Relaxed point defects in Sb2OSe2 (C2/m)

Each is one defect in a periodic cell, named by the atoms that it adds and removes. Nearby atoms may have rearranged, and its site needn't be the most stable one. Unless it was free, the lattice is the bulk crystal's, which may come from another functional.

One O vacancy (O11Sb24Se24), relaxed in r2SCAN+rVV10:
59
Lattice="-11.3747 0 -0.0351 0 12.3195 0 -3.1901 -18.4793 -10.2452" pbc="T T T"
O -11.808 -14.491 -9.858
O -6.139 -16.405 -9.657
O -6.197 -12.298 -9.652
O -11.758 -10.264 -9.657
O -6.166 -8.196 -9.661
Sb -5.863 -14.354 -9.017
Sb -11.606 -12.401 -9.019
Sb -5.876 -10.246 -9.014
Sb -5.88 -6.138 -9.017
Sb -11.586 -8.434 -8.799
Sb -11.614 -3.911 -8.823
Se -2.767 -12.36 -8.459
Se -2.763 -8.123 -8.452
Se -8.441 -14.402 -8.368
Se -8.439 -10.218 -8.35
Se -8.458 -6.143 -8.401
Se -2.813 -4.059 -8.363
Sb -8.598 -4.064 -6.512
Sb -2.947 -10.261 -6.398
Sb -8.618 -8.201 -6.407
Sb -2.963 -6.157 -6.401
Sb -2.979 -2.057 -6.4
Se -11.698 -10.2 -6.305
Sb -8.64 0.038 -6.307
Se -11.706 -6.133 -6.175
Se -11.721 -2.02 -6.171
Se -5.995 -8.15 -6.067
Se -6.012 -4.164 -6.085
Se -6.017 0.013 -6.099
Se -2.952 0.089 -4.362
Se -2.96 4.091 -4.379
Se -2.934 -4.081 -4.34
Se -8.609 -2.037 -4.313
Se -8.619 2.056 -4.301
Se -8.637 -6.197 -4.164
Sb -11.697 -4.114 -4.151
Sb -11.709 4.134 -4.087
Sb -6.007 -6.155 -4.047
Sb -5.973 -2.021 -4.042
Sb -11.728 -0.008 -3.979
Sb -5.99 2.058 -4.045
Se -11.888 -1.991 -2.113
Se -6.14 -0.011 -2.087
Se -11.869 2.075 -2.082
Se -11.894 6.16 -2.131
Se -6.194 4.057 -1.995
Se -6.188 8.299 -1.981
Sb -8.721 -0.146 -1.659
Sb -8.745 4.374 -1.692
Sb -8.72 8.322 -1.458
Sb -3.091 -2.034 -1.43
Sb -3.066 2.071 -1.432
Sb -3.086 6.178 -1.431
O -2.811 0.021 -0.791
O -2.785 4.133 -0.785
O -8.572 6.203 -0.822
O -2.768 8.232 -0.792
O -8.519 10.44 -0.616
O -8.566 1.066 -0.131
